Relaxed structures from a DFT study of Ti on Hf's site in HfZrO4 (P-1)

They can include metastable forms and reference structures, such as a clean host or a free molecule. Learned potentials proposed many of the starting structures, and made any amorphous part.

A periodic cell (Hf23O96TiZr24, charge -1, atomic moments summing to 0.9 μB), relaxed in r2SCAN:
144
Lattice="4.2063 -10.4216 -5.2528 -4.2767 -10.3946 5.2606 -6.9153 -0.0147 -10.4522" pbc="T T T"
Zr -3.574 -10.621 -14.183
O -2.531 -9.102 -12.953
O -4.326 -11.305 -12.257
O -4.31 -6.113 -12.264
Zr -0.924 -10.186 -12.012
Hf -3.156 -12.811 -11.555
Hf -3.12 -7.62 -11.575
O -4.875 -13.889 -11.26
O -4.861 -8.682 -11.265
O -6.747 -16.886 -10.576
O -6.717 -11.697 -10.56
O -1.589 -11.704 -10.584
O -6.699 -6.497 -10.567
O -6.671 -1.299 -10.564
O -2.042 -9.141 -10.347
O -3.915 -17.357 -9.655
O -3.905 -12.158 -9.651
O -3.885 -6.959 -9.653
Ti -5.624 -18.457 -9.403
Hf -5.626 -13.235 -9.359
Hf -5.605 -8.028 -9.364
Hf -0.471 -8.037 -9.381
Hf -5.593 -2.83 -9.365
Zr -7.825 -15.884 -8.924
Zr -2.745 -15.869 -8.95
Zr -7.844 -10.634 -8.915
Zr -2.709 -10.643 -8.944
Zr -7.826 -5.437 -8.927
Zr -2.693 -5.446 -8.946
O -4.461 -14.74 -8.652
O 0.694 -9.554 -8.676
O -4.442 -9.544 -8.658
O -4.424 -4.346 -8.662
O -1.127 -11.776 -7.969
O -6.241 -6.565 -7.951
O -1.106 -6.574 -7.965
O -6.221 -1.374 -7.952
O -6.268 -16.99 -7.93
O -6.26 -11.771 -7.946
O -6.763 -14.262 -7.71
O -1.626 -14.259 -7.728
O -6.747 -9.059 -7.705
O -1.612 -9.063 -7.73
O -6.73 -3.858 -7.715
O -3.44 -16.49 -7.013
O -8.559 -11.281 -6.991
O -3.431 -11.29 -7.02
O 1.703 -11.297 -7.041
O -8.549 -6.083 -7.012
O -3.412 -6.09 -7.022
Zr -0.026 -10.195 -6.755
Zr -5.187 -15.413 -6.743
Zr -5.165 -10.191 -6.734
Zr -5.147 -4.991 -6.74
Hf -2.281 -18.008 -6.315
Hf -7.395 -12.801 -6.296
Hf -2.267 -12.808 -6.315
Hf -7.4 -7.593 -6.271
Hf -2.244 -7.602 -6.315
O 1.156 -8.674 -6.053
O -3.993 -19.08 -6.01
O -9.114 -13.876 -6.008
O -3.987 -13.878 -6.027
O -9.123 -8.656 -5.992
O -3.963 -8.677 -6.028
O -3.948 -3.473 -6.032
O -5.838 -16.899 -5.316
O -0.71 -16.898 -5.347
O -5.83 -11.69 -5.33
O -0.693 -11.695 -5.346
O -5.794 -6.49 -5.335
O -0.678 -6.489 -5.349
O -6.309 -14.342 -5.094
O -1.169 -14.338 -5.114
O -6.283 -9.132 -5.096
O -1.159 -9.139 -5.114
O -6.27 -3.931 -5.103
O -1.133 -3.934 -5.115
O -3.028 -17.356 -4.409
O -8.148 -12.158 -4.392
O -3.017 -12.153 -4.413
O 2.126 -12.151 -4.436
O -2.995 -6.95 -4.415
O 2.124 -6.951 -4.439
O -2.979 -1.749 -4.417
Hf 0.417 -8.029 -4.151
Hf -4.743 -13.224 -4.129
Hf 0.41 -13.227 -4.147
Hf -4.719 -8.022 -4.127
Hf -4.706 -2.818 -4.133
Zr -1.835 -15.838 -3.701
Zr -6.983 -10.615 -3.679
Zr -1.818 -10.638 -3.704
Zr -1.802 -5.43 -3.707
O -3.567 -14.736 -3.42
O 1.568 -14.744 -3.444
O -8.681 -9.517 -3.384
O -3.548 -9.537 -3.423
O 1.578 -9.541 -3.444
O -3.532 -4.33 -3.426
O -0.249 -16.972 -2.737
O -5.369 -11.763 -2.709
O -0.234 -11.77 -2.731
O -5.344 -6.562 -2.713
O -0.221 -6.566 -2.734
O -0.759 -19.461 -2.507
O -5.873 -14.254 -2.473
O -0.737 -14.256 -2.491
O -0.724 -9.056 -2.494
O -5.847 -9.047 -2.473
O -0.7 -3.852 -2.499
O -2.557 -16.483 -1.784
O -7.673 -11.281 -1.76
O -2.539 -11.284 -1.784
O -2.524 -6.077 -1.787
Zr -4.282 -15.387 -1.499
Zr 0.843 -15.395 -1.511
Zr -4.272 -10.187 -1.503
Zr 0.87 -10.187 -1.521
Zr -4.257 -4.977 -1.505
Zr 0.892 -4.986 -1.532
Hf -1.368 -18.006 -1.063
Hf -6.504 -12.791 -1.059
Hf -1.366 -12.796 -1.074
Hf -1.354 -7.592 -1.082
Hf -1.332 -2.386 -1.078
O -3.09 -13.865 -0.789
O -3.074 -8.668 -0.794
O -3.055 -3.459 -0.797
O -4.932 -11.683 -0.089
O -0.339 -19.545 0.09
O -0.277 -14.324 0.127
O -5.395 -9.128 0.137
O -0.264 -9.123 0.124
O -0.244 -3.925 0.116
O -2.121 -12.14 0.826
O -2.106 -6.94 0.815
Hf -3.834 -13.225 1.118
Hf -3.828 -8.014 1.106
Zr -6.056 -10.626 1.552
O -2.665 -14.735 1.815
O -2.655 -9.517 1.823
O -4.474 -11.758 2.53
Zr -3.386 -10.158 3.757

A periodic cell (Hf23O96TiZr24, charge +2), relaxed in r2SCAN:
144
Lattice="4.2063 -10.4216 -5.2528 -4.2767 -10.3946 5.2606 -6.9153 -0.0147 -10.4522" pbc="T T T"
Zr -3.592 -10.641 -14.159
O -2.528 -9.07 -12.948
O -4.313 -11.295 -12.265
O -4.285 -6.089 -12.269
Zr -0.945 -10.198 -11.998
Hf -3.15 -12.813 -11.553
Hf -3.145 -7.611 -11.536
O -4.878 -13.871 -11.267
O -4.855 -8.681 -11.26
O -6.695 -11.715 -10.556
O -1.586 -11.697 -10.589
O -6.709 -6.509 -10.566
O -6.716 -16.905 -10.545
O -6.729 -1.314 -10.545
O -6.934 -19.503 -10.327
O -2.044 -9.138 -10.345
O -4.117 -17.544 -9.81
O -3.892 -12.18 -9.643
O -3.882 -6.951 -9.649
Hf -5.603 -13.259 -9.374
Hf -5.582 -8.038 -9.374
Hf -0.482 -8.024 -9.383
Hf -5.594 -2.838 -9.356
Ti -5.688 -18.383 -9.202
Zr -2.762 -15.875 -8.968
Zr -7.856 -15.843 -8.933
Zr -7.721 -10.684 -8.918
Zr -2.694 -10.65 -8.941
Zr -7.84 -5.409 -8.931
Zr -2.686 -5.429 -8.938
O -4.48 -14.813 -8.697
O -4.421 -9.558 -8.662
O 0.697 -9.526 -8.67
O -4.421 -4.335 -8.656
O -6.257 -17.035 -7.955
O -1.114 -11.798 -7.96
O -6.236 -6.576 -7.953
O -1.11 -6.565 -7.965
O -6.224 -1.356 -7.955
O -6.252 -11.793 -7.945
O -1.672 -14.307 -7.756
O -6.745 -14.28 -7.701
O -6.684 -9.071 -7.726
O -1.604 -9.066 -7.725
O -6.719 -3.844 -7.72
O -3.491 -16.553 -7.098
O 1.713 -11.307 -7.06
O -8.565 -11.258 -6.991
O -3.423 -11.305 -7.027
O -9.222 -8.592 -7.039
O -3.426 -6.093 -7.026
O -8.498 -6.014 -6.987
Zr -5.173 -15.39 -6.723
Zr -5.125 -10.199 -6.726
Zr -0.018 -10.192 -6.746
Zr -5.137 -4.972 -6.741
Hf -7.321 -7.575 -6.401
Hf -2.308 -18.022 -6.326
Hf -7.401 -12.816 -6.277
Hf -2.256 -12.815 -6.319
Hf -2.241 -7.595 -6.318
O -4.009 -19.093 -6.027
O -9.124 -13.868 -6.002
O -3.981 -13.897 -6.028
O -3.964 -8.683 -6.012
O 1.238 -8.722 -6.022
O -3.956 -3.461 -6.036
O -5.845 -16.879 -5.328
O -0.713 -16.909 -5.346
O -5.84 -11.677 -5.325
O -0.694 -11.694 -5.344
O -5.88 -6.491 -5.332
O -0.674 -6.492 -5.346
O -6.312 -14.315 -5.085
O -1.185 -14.345 -5.124
O -6.329 -9.112 -5.125
O -1.134 -9.127 -5.117
O -6.275 -3.938 -5.103
O -1.137 -3.924 -5.121
O -3.05 -17.325 -4.441
O -8.172 -12.126 -4.404
O -3.03 -12.13 -4.437
O 2.101 -12.146 -4.431
O 2.153 -6.953 -4.449
O -3.022 -6.925 -4.44
O -2.999 -1.73 -4.439
Hf -4.744 -13.202 -4.119
Hf 0.384 -13.223 -4.135
Hf -4.721 -8.023 -4.129
Hf 0.425 -8.02 -4.147
Hf -4.709 -2.824 -4.133
Zr -1.867 -15.81 -3.696
Zr -6.983 -10.603 -3.702
Zr -1.821 -10.63 -3.708
Zr -1.805 -5.437 -3.71
O -8.763 -9.46 -3.482
O -3.572 -14.711 -3.399
O 1.559 -14.727 -3.43
O -3.528 -9.483 -3.378
O 1.615 -9.516 -3.43
O -3.527 -4.316 -3.412
O -0.274 -16.938 -2.719
O -0.237 -11.75 -2.723
O -5.388 -11.743 -2.718
O -5.372 -6.563 -2.73
O -0.214 -6.553 -2.732
O -5.876 -14.243 -2.468
O -0.747 -14.238 -2.491
O -5.865 -9.051 -2.488
O -0.711 -9.047 -2.491
O -0.704 -3.84 -2.503
O -2.563 -16.501 -1.778
O -7.699 -11.253 -1.8
O -2.565 -11.309 -1.817
O -2.562 -6.141 -1.813
Zr -4.291 -15.378 -1.487
Zr 0.853 -15.381 -1.508
Zr -4.272 -10.188 -1.495
Zr 0.867 -10.182 -1.528
Zr -4.27 -4.99 -1.524
Zr 0.883 -4.988 -1.531
Hf -1.354 -17.983 -1.072
Hf -6.521 -12.773 -1.072
Hf -1.372 -12.781 -1.082
Hf -1.354 -7.597 -1.06
Hf -1.386 -2.425 -1.069
O -3.075 -13.866 -0.763
O -3.073 -3.486 -0.784
O -3.006 -8.786 -0.624
O -4.951 -11.672 -0.092
O -0.286 -14.32 0.126
O -5.408 -9.101 0.134
O -0.245 -9.148 0.132
O -0.248 -3.926 0.112
O -2.164 -12.019 0.819
O -2.148 -6.874 0.8
Hf -3.843 -13.22 1.097
Hf -3.889 -7.916 1.096
Zr -6.093 -10.61 1.531
O -2.657 -14.706 1.816
O -2.408 -9.22 2.074
O -4.454 -11.732 2.519
O -4.92 -9.067 2.733
Zr -3.471 -10.331 3.752

A periodic cell (Hf11O48TiZr12, charge +2), relaxed in r2SCAN:
72
Lattice="-6.0065 5.1987 -5.2178 -6.0416 -5.2094 -5.2139 -3.3502 0.0228 10.493" pbc="T T T"
O -10.567 1.189 -8.391
O -8.525 -0.841 -7.125
Zr -10.224 0.097 -6.537
Hf -7.392 -2.43 -6.317
Hf -7.348 2.791 -6.31
O -9.038 1.675 -6.006
O -10.937 -1.335 -5.258
O -6.302 -3.851 -5.123
O -6.217 1.286 -5.107
O -11.362 1.257 -5.029
O -8.153 -1.683 -4.478
O -8.1 3.464 -4.442
Hf -9.822 -2.836 -4.092
Hf -9.808 2.384 -4.106
Zr -6.926 -0.216 -3.699
Zr -12.059 -0.238 -3.628
O -8.634 0.891 -3.39
O -5.38 -1.466 -2.803
O -10.456 -1.363 -2.676
O -5.291 3.811 -2.685
O -5.811 1.316 -2.487
O -5.837 -4.025 -2.372
O -10.936 1.365 -2.44
O -7.633 -0.885 -1.788
O -2.51 -0.903 -1.822
O -7.625 4.279 -1.828
O -12.775 -0.881 -1.733
Zr -9.354 0.23 -1.493
Zr -4.221 0.212 -1.522
Zr -14.507 0.231 -1.424
Hf -6.46 2.789 -1.074
Hf -6.458 -2.333 -1.042
O -8.092 -3.527 -0.757
O -8.179 1.734 -0.762
O -3.057 1.739 -0.813
O -9.963 -1.301 -0.076
O -4.878 -1.282 -0.12
O -5.349 1.27 0.142
O -10.512 1.262 0.174
O -7.205 -1.703 0.804
O -12.347 -1.63 0.842
O -7.23 3.507 0.807
Hf -8.879 -2.854 1.112
Hf -8.918 2.415 1.122
Zr -10.961 -0.304 1.533
Zr -0.881 -0.26 1.479
Zr -6.001 -0.206 1.548
O -7.732 0.916 1.845
O -2.568 0.905 1.816
O -7.723 -4.275 1.922
O -9.522 -1.386 2.524
O -4.429 -1.347 2.514
O -9.543 3.854 2.549
O -10.081 -3.86 2.762
O -10.078 1.343 2.754
O -4.901 1.355 2.76
O -6.753 -0.899 3.463
Zr -3.31 0.217 3.714
Zr -8.422 0.3 3.733
Hf -5.543 -2.387 4.15
Hf -5.531 2.834 4.17
O -7.232 1.76 4.482
O -7.259 -3.482 4.58
O -9.147 -1.23 5.103
O -4.043 -1.283 5.151
O -9.118 3.945 5.164
O -4.417 1.293 5.365
Ti -8.055 -2.472 6.053
O -6.394 -1.718 6.069
Hf -8.008 2.416 6.374
Zr -5.1 -0.179 6.798
O -6.834 0.908 7.06

A periodic cell (Hf11O48TiZr12, charge +2), relaxed in r2SCAN:
72
Lattice="-6.0065 5.1987 -5.2178 -6.0416 -5.2094 -5.2139 -3.3502 0.0228 10.493" pbc="T T T"
O -8.582 -0.804 -7.127
Zr -10.328 0.137 -6.6
Hf -7.42 -2.367 -6.329
Hf -7.384 2.776 -6.317
O -9.072 1.655 -5.991
O -10.956 -1.305 -5.279
O -6.332 -3.877 -5.07
O -11.421 1.254 -5.076
O -6.24 1.276 -5.109
O -8.167 -1.688 -4.479
O -8.12 3.452 -4.429
Ti -4.949 -2.762 -4.193
Hf -9.839 -2.839 -4.1
Hf -9.826 2.376 -4.125
Zr -6.935 -0.211 -3.712
Zr -12.081 -0.248 -3.642
O -8.649 0.888 -3.388
O -5.381 -1.411 -2.791
O -10.475 -1.376 -2.684
O -5.297 3.845 -2.701
O -5.648 -3.904 -2.571
O -10.97 1.333 -2.467
O -5.816 1.343 -2.493
O -7.638 -0.909 -1.798
O -2.512 -0.875 -1.798
O -7.633 4.299 -1.789
O -12.787 -0.885 -1.744
Zr -9.348 0.206 -1.505
Zr -4.243 0.205 -1.523
Zr -14.506 0.218 -1.426
Hf -6.454 -2.407 -1.096
Hf -6.477 2.782 -1.067
O -8.152 -3.51 -0.772
O -8.182 1.725 -0.761
O -3.073 1.755 -0.831
O -9.995 -1.288 -0.067
O -4.899 -1.301 -0.14
O -10.497 1.261 0.136
O -5.361 1.263 0.145
O -7.2 -1.739 0.805
O -12.382 -1.611 0.843
O -7.239 3.472 0.822
Hf -8.893 -2.83 1.109
Hf -8.926 2.388 1.135
Zr -0.913 -0.253 1.526
Zr -11.015 -0.239 1.531
Zr -6.02 -0.227 1.548
O -2.604 0.897 1.827
O -12.582 2.016 1.831
O -7.769 -4.31 1.887
O -7.744 0.874 1.851
O -9.576 -1.369 2.531
O -4.449 -1.37 2.511
O -9.564 3.835 2.547
O -10.101 -3.859 2.789
O -10.044 1.333 2.768
O -4.927 1.345 2.768
O -6.748 -0.909 3.53
Zr -3.363 0.209 3.737
Zr -8.44 0.255 3.772
Hf -5.595 -2.466 4.132
Hf -5.548 2.832 4.174
O -7.258 1.765 4.48
O -7.353 -3.483 4.577
O -9.141 -1.286 5.154
O -4.139 -1.281 5.167
O -9.151 3.943 5.171
O -4.447 1.306 5.383
O -6.349 -1.993 6.212
Hf -8.027 2.417 6.356
Zr -5.078 -0.141 6.845
O -6.866 0.85 7.015

A periodic cell (Hf11O48TiZr12, charge -1, net moment 1 μB), relaxed in HSE06:
72
Lattice="-6.0065 5.1987 -5.2178 -6.0416 -5.2094 -5.2139 -3.3502 0.0228 10.493" pbc="T T T"
O -8.548 -0.887 -7.02
Zr -10.252 0.237 -6.743
Hf -7.344 -2.403 -6.292
Hf -7.336 2.816 -6.295
O -9.055 1.729 -5.988
O -10.933 -1.268 -5.321
O -6.297 -3.941 -5.121
O -11.372 1.275 -5.066
O -6.246 1.265 -5.087
O -8.122 -1.73 -4.409
O -8.079 3.483 -4.401
Hf -9.837 -2.822 -4.12
Hf -9.793 2.383 -4.094
Zr -6.884 -0.268 -3.689
Zr -12.05 -0.215 -3.663
O -8.615 0.874 -3.381
O -5.333 -1.361 -2.709
O -10.48 -1.345 -2.705
O -5.323 3.85 -2.722
O -5.848 -3.887 -2.462
O -5.81 1.34 -2.476
O -10.937 1.345 -2.445
O -12.785 -0.864 -1.758
O -7.659 -0.901 -1.794
O -2.51 -0.875 -1.798
O -7.639 4.322 -1.789
Zr -9.359 0.224 -1.492
Zr -4.241 0.204 -1.517
Zr -14.51 0.25 -1.452
Hf -6.45 -2.397 -1.086
Hf -6.45 2.825 -1.074
O -8.191 -3.48 -0.766
O -8.17 1.725 -0.763
O -3.055 1.729 -0.795
O -10.039 -1.265 -0.089
O -4.894 -1.272 -0.093
O -5.367 1.266 0.136
O -10.487 1.277 0.168
O -12.351 -1.721 0.848
O -7.221 -1.718 0.818
O -7.2 3.486 0.83
Hf -8.949 -2.806 1.122
Hf -8.922 2.392 1.135
Zr -6.028 -0.226 1.548
Zr -0.862 -0.182 1.522
Zr -11.193 -0.196 1.582
O -7.737 0.887 1.845
O -2.609 0.885 1.823
O -7.749 -4.3 1.857
O -12.876 0.911 1.881
O -9.586 -1.329 2.531
O -4.453 -1.34 2.523
O -9.562 3.87 2.539
O -10.063 -3.837 2.769
O -10.046 1.362 2.789
O -4.921 1.354 2.754
O -6.767 -0.873 3.445
Zr -3.343 0.23 3.723
Zr -8.486 0.226 3.754
Hf -5.6 -2.376 4.202
Hf -5.565 2.829 4.164
O -7.326 -3.45 4.492
O -7.286 1.738 4.466
O -3.995 -1.262 5.135
O -9.153 -1.241 5.146
O -9.111 3.952 5.158
O -4.473 1.278 5.369
O -6.317 -1.702 6.064
Ti -8.014 -2.816 6.319
Hf -8.034 2.402 6.367
Zr -5.148 -0.227 6.778
O -6.852 0.897 7.081

A periodic cell (Hf11O48TiZr12, charge -2, net moment 2 μB), relaxed in HSE06:
72
Lattice="-6.0065 5.1987 -5.2178 -6.0416 -5.2094 -5.2139 -3.3502 0.0228 10.493" pbc="T T T"
O -8.534 -0.891 -7.005
Zr -10.232 0.255 -6.763
Hf -7.338 -2.407 -6.286
Hf -7.33 2.83 -6.286
O -9.043 1.739 -5.988
O -10.936 -1.259 -5.322
O -6.383 -3.972 -5.177
O -11.36 1.29 -5.059
O -6.245 1.283 -5.081
O -8.127 -1.733 -4.401
O -8.066 3.488 -4.395
Hf -9.832 -2.82 -4.131
Hf -9.78 2.389 -4.093
Zr -6.884 -0.27 -3.682
Zr -12.046 -0.21 -3.672
O -8.611 0.88 -3.376
O -10.48 -1.349 -2.711
O -5.316 3.854 -2.722
O -5.365 -1.29 -2.635
O -5.812 1.361 -2.474
O -5.898 -3.912 -2.425
O -10.927 1.34 -2.449
O -12.781 -0.883 -1.774
O -7.688 -0.918 -1.792
O -2.499 -0.86 -1.786
O -7.643 4.313 -1.791
Zr -9.358 0.222 -1.488
Zr -4.246 0.203 -1.512
Zr -14.498 0.26 -1.453
Hf -6.448 -2.391 -1.076
Hf -6.447 2.835 -1.075
O -8.195 -3.478 -0.772
O -8.163 1.721 -0.765
O -3.075 1.756 -0.812
O -10.038 -1.273 -0.096
O -4.885 -1.268 -0.068
O -5.373 1.265 0.138
O -10.477 1.274 0.169
O -7.22 -1.718 0.824
O -7.193 3.481 0.832
O -12.333 -1.752 0.852
Hf -8.95 -2.809 1.113
Hf -8.918 2.393 1.128
Zr -0.844 -0.159 1.519
Zr -11.2 -0.2 1.591
Zr -6.028 -0.225 1.553
O -7.754 -4.315 1.83
O -7.737 0.888 1.843
O -2.622 0.881 1.815
O -12.857 0.834 1.887
O -9.568 -1.335 2.533
O -4.455 -1.342 2.529
O -9.563 3.861 2.539
O -10.053 -3.827 2.748
O -10.041 1.365 2.793
O -4.924 1.351 2.753
O -6.767 -0.87 3.448
Zr -3.334 0.223 3.72
Zr -8.492 0.227 3.76
Hf -5.615 -2.383 4.221
Hf -5.567 2.826 4.164
O -7.292 -3.494 4.43
O -7.287 1.737 4.462
O -3.966 -1.262 5.134
O -9.19 -1.196 5.138
O -9.091 3.951 5.162
O -4.473 1.27 5.357
O -6.278 -1.694 6.061
Ti -8.089 -2.803 6.333
Hf -8.029 2.402 6.37
Zr -5.146 -0.233 6.772
O -6.861 0.887 7.077

A periodic cell (Hf11O48TiZr12, charge +1, net moment 1 μB), relaxed in HSE06:
72
Lattice="-6.0065 5.1987 -5.2178 -6.0416 -5.2094 -5.2139 -3.3502 0.0228 10.493" pbc="T T T"
O -8.559 -0.881 -7.054
Zr -10.233 0.191 -6.681
Hf -7.331 -2.383 -6.28
Hf -7.341 2.789 -6.312
O -9.06 1.692 -5.998
O -10.918 -1.278 -5.317
O -11.378 1.267 -5.057
O -6.245 1.254 -5.096
O -6.188 -3.893 -5.012
O -8.122 -1.709 -4.437
O -8.1 3.466 -4.425
Hf -9.828 -2.814 -4.099
Hf -9.797 2.365 -4.108
Zr -6.884 -0.279 -3.696
Zr -12.065 -0.22 -3.662
O -8.607 0.86 -3.398
O -5.367 -1.657 -2.804
O -10.476 -1.34 -2.691
O -5.338 3.813 -2.73
O -5.779 1.267 -2.468
O -10.922 1.354 -2.458
O -6.046 -4.035 -2.285
O -12.782 -0.853 -1.754
O -7.619 -0.862 -1.785
O -2.513 -0.908 -1.827
O -7.601 4.36 -1.788
Zr -9.353 0.228 -1.498
Zr -4.18 0.226 -1.485
Zr -14.491 0.23 -1.437
Hf -6.442 2.802 -1.075
Hf -6.491 -2.352 -1.016
O -3.015 1.708 -0.781
O -8.189 1.755 -0.786
O -8.211 -3.45 -0.743
O -4.901 -1.251 -0.111
O -10.042 -1.235 -0.064
O -5.348 1.295 0.146
O -10.515 1.301 0.162
O -12.375 -1.674 0.848
O -7.223 -1.697 0.847
O -7.196 3.489 0.816
Hf -8.942 -2.797 1.148
Hf -8.917 2.404 1.122
Zr -0.906 -0.244 1.479
Zr -11.178 -0.192 1.552
Zr -6.016 -0.192 1.552
O -7.738 0.903 1.842
O -2.616 0.88 1.817
O -7.758 -4.298 1.873
O -13.064 1.016 1.862
O -9.618 -1.319 2.529
O -4.437 -1.336 2.515
O -9.555 3.875 2.535
O -10.066 -3.855 2.816
O -10.069 1.356 2.765
O -4.909 1.362 2.773
O -6.747 -0.855 3.443
Zr -8.463 0.243 3.742
Zr -3.33 0.249 3.728
Hf -5.542 -2.357 4.134
Hf -5.56 2.842 4.178
O -7.294 -3.414 4.467
O -7.279 1.75 4.467
O -9.103 -1.253 5.136
O -4.027 -1.238 5.143
O -9.139 3.946 5.141
O -4.472 1.305 5.399
O -6.371 -1.71 6.042
Ti -7.877 -2.743 6.193
Hf -8.03 2.387 6.361
Zr -5.114 -0.186 6.796
O -6.84 0.881 7.084

A periodic cell (Hf11O48TiZr12, charge -1, net moment 1 μB), relaxed in DD-RSH-CAM:
72
Lattice="-6.0065 5.1987 -5.2178 -6.0416 -5.2094 -5.2139 -3.3502 0.0228 10.493" pbc="T T T"
O -8.564 -0.914 -7.043
Zr -10.246 0.237 -6.743
Hf -7.347 -2.405 -6.291
Hf -7.342 2.817 -6.297
O -9.042 1.706 -5.965
O -10.946 -1.272 -5.33
O -6.279 -3.94 -5.11
O -11.36 1.276 -5.056
O -6.233 1.268 -5.077
O -8.134 -1.709 -4.432
O -8.094 3.506 -4.426
Hf -9.831 -2.822 -4.117
Hf -9.79 2.383 -4.094
Zr -6.892 -0.267 -3.689
Zr -12.057 -0.216 -3.664
O -8.6 0.899 -3.357
O -5.35 -1.355 -2.716
O -10.496 -1.342 -2.714
O -5.34 3.852 -2.732
O -5.834 -3.894 -2.451
O -5.793 1.338 -2.466
O -10.921 1.341 -2.436
O -12.801 -0.889 -1.784
O -7.677 -0.925 -1.818
O -2.526 -0.898 -1.823
O -7.657 4.299 -1.814
Zr -9.353 0.225 -1.491
Zr -4.234 0.205 -1.517
Zr -14.501 0.252 -1.452
Hf -6.455 -2.398 -1.089
Hf -6.456 2.825 -1.075
O -3.04 1.705 -0.769
O -8.177 -3.503 -0.742
O -8.156 1.702 -0.739
O -10.051 -1.268 -0.099
O -4.908 -1.274 -0.104
O -5.354 1.268 0.147
O -10.476 1.279 0.179
O -12.365 -1.698 0.823
O -7.235 -1.695 0.793
O -7.215 3.509 0.806
Hf -8.943 -2.806 1.124
Hf -8.918 2.392 1.136
Zr -6.035 -0.227 1.547
Zr -0.869 -0.183 1.521
Zr -11.199 -0.198 1.583
O -2.593 0.909 1.848
O -7.732 -4.278 1.879
O -12.862 0.927 1.905
O -7.72 0.911 1.869
O -9.602 -1.326 2.523
O -4.469 -1.336 2.513
O -9.579 3.873 2.528
O -10.045 -3.839 2.779
O -10.031 1.359 2.798
O -4.905 1.351 2.763
O -6.785 -0.896 3.42
Zr -3.336 0.23 3.724
Zr -8.48 0.227 3.754
Hf -5.606 -2.377 4.2
Hf -5.569 2.829 4.163
O -7.31 -3.475 4.514
O -7.272 1.715 4.49
O -4.009 -1.265 5.125
O -9.167 -1.24 5.137
O -9.124 3.949 5.148
O -4.459 1.282 5.378
O -6.329 -1.673 6.038
Ti -8.004 -2.813 6.321
Hf -8.029 2.402 6.368
Zr -5.154 -0.224 6.777
O -6.835 0.923 7.106

A periodic cell (Hf11O48TiZr12, charge -2, net moment 2 μB), relaxed in DD-RSH-CAM:
72
Lattice="-6.0065 5.1987 -5.2178 -6.0416 -5.2094 -5.2139 -3.3502 0.0228 10.493" pbc="T T T"
O -8.551 -0.92 -7.026
Zr -10.228 0.248 -6.758
Hf -7.344 -2.411 -6.284
Hf -7.335 2.831 -6.287
O -9.033 1.719 -5.97
O -10.948 -1.266 -5.33
O -6.369 -3.976 -5.17
O -6.234 1.289 -5.071
O -11.351 1.291 -5.049
O -8.137 -1.718 -4.414
O -8.083 3.51 -4.419
Hf -9.83 -2.822 -4.129
Hf -9.781 2.39 -4.095
Zr -6.898 -0.262 -3.682
Zr -12.051 -0.213 -3.676
O -8.599 0.903 -3.353
O -10.495 -1.348 -2.721
O -5.332 3.857 -2.732
O -5.394 -1.274 -2.635
O -5.797 1.361 -2.466
O -5.885 -3.921 -2.411
O -10.912 1.335 -2.443
O -12.796 -0.908 -1.8
O -7.711 -0.939 -1.815
O -2.517 -0.881 -1.811
O -7.657 4.293 -1.814
Zr -9.356 0.223 -1.485
Zr -4.244 0.204 -1.51
Zr -14.488 0.259 -1.452
Hf -6.456 -2.391 -1.077
Hf -6.453 2.835 -1.076
O -8.184 -3.499 -0.751
O -3.061 1.73 -0.785
O -8.151 1.7 -0.745
O -10.049 -1.277 -0.106
O -4.9 -1.271 -0.078
O -5.362 1.266 0.147
O -10.466 1.275 0.18
O -12.348 -1.728 0.829
O -7.233 -1.697 0.803
O -7.206 3.501 0.809
Hf -8.946 -2.809 1.114
Hf -8.915 2.393 1.129
Zr -0.851 -0.161 1.518
Zr -11.201 -0.206 1.593
Zr -6.034 -0.225 1.55
O -7.739 -4.296 1.849
O -2.605 0.902 1.839
O -12.835 0.845 1.919
O -7.722 0.909 1.866
O -9.58 -1.333 2.527
O -4.468 -1.336 2.516
O -9.58 3.861 2.529
O -10.032 -3.827 2.759
O -4.91 1.346 2.763
O -10.028 1.363 2.802
O -6.785 -0.892 3.424
Zr -3.328 0.222 3.723
Zr -8.489 0.23 3.76
Hf -5.613 -2.382 4.216
Hf -5.57 2.825 4.163
O -7.265 -3.525 4.442
O -7.273 1.713 4.485
O -3.968 -1.263 5.122
O -9.217 -1.186 5.128
O -9.103 3.95 5.153
O -4.46 1.274 5.366
O -6.272 -1.66 6.028
Ti -8.076 -2.786 6.336
Hf -8.027 2.405 6.371
Zr -5.144 -0.227 6.771
O -6.844 0.91 7.102
